Relaxed surfaces of Cu2In5O4Cl4 (Pmmn)

Miller indices refer to the conventional cell with roughly a = 4.1 Å, b = 3.5 Å, c = 39.0 Å. A slab's termination, or an adsorbate's site, needn't be the most stable one. Unless it was free, the lattice is the bulk crystal's, which may come from another functional.

A (001) slab (8 Cl, 4 Cu, 10 In and 8 O atoms), relaxed in r2SCAN:
30
Lattice="3.5308 0 0 0 4.0597 0 0 0 53.566" pbc="T T F"
Cl 0 0 7.211
In 1.765 0 9.018
O 1.765 2.03 9.658
O 0 0 10.392
In 0 2.03 11.03
Cl 1.765 2.03 12.84
Cl 0 0 15.656
In 1.765 0 17.461
O 1.765 2.03 18.107
O 0 0 18.842
In 0 2.03 19.473
Cl 1.765 2.03 21.301
In 0 0 24.67
Cu 1.765 2.03 25.098
Cu 1.765 0 26.767
Cu 0 2.03 26.799
Cu 0 0 28.468
In 1.765 2.03 28.896
Cl 0 0 32.265
In 1.765 0 34.093
O 1.765 2.03 34.724
O 0 0 35.459
In 0 2.03 36.105
Cl 1.765 2.03 37.91
Cl 0 0 40.726
In 1.765 0 42.536
O 1.765 2.03 43.174
O 0 0 43.908
In 0 2.03 44.548
Cl 1.765 2.03 46.355
